Relaxed crystal structures

La2Te2S (Cmc21), relaxed in HSE06:
{"group": "Cmc2_1", "cell": {"a": 4.54, "b": 17.788, "c": 8.257}, "sites": [["La", "4a", 0, 0.0509, 0], ["La", "4a", 0, 0.323, 0.0791], ["Te", "4a", 0, 0.3028, 0.471], ["Te", "4a", 0, 0.4499, 0.8047], ["S", "4a", 0, 0.0953, 0.6615]]}

La2Te2S (Pnma), relaxed in HSE06:
{"group": "Pnma", "cell": {"a": 12.185, "b": 4.328, "c": 11.68}, "sites": [["La", "4c", 0.9941, 0.25, 0.3318], ["La", "4c", 0.2961, 0.25, 0.4903], ["Te", "4c", 0.0375, 0.25, 0.8718], ["Te", "4c", 0.2327, 0.25, 0.2004], ["S", "4c", 0.8846, 0.25, 0.554]]}

LaMoN3 (C2/c), relaxed in HSE06:
{"group": "C2/c", "cell": {"a": 10.81, "b": 10.072, "c": 6.303, "beta": 108.4}, "sites": [["La", "4e", 0, 0.0926, 0.25], ["La", "4e", 0, 0.6845, 0.25], ["Mo", "8f", 0.2097, 0.4107, 0.25], ["N", "8f", 0.1149, 0.1117, 0.6552], ["N", "8f", 0.1334, 0.2601, 0.1483], ["N", "8f", 0.1513, 0.4822, 0.4904]]}

LaMoN3 (R3c), relaxed in HSE06:
{"group": "R3c", "cell": {"a": 5.66, "c": 13.997}, "sites": [["La", "6a", 0, 0, 0.262], ["Mo", "6a", 0, 0, 0.0152], ["N", "18b", 0.55, -0.002, 0.2389]]}
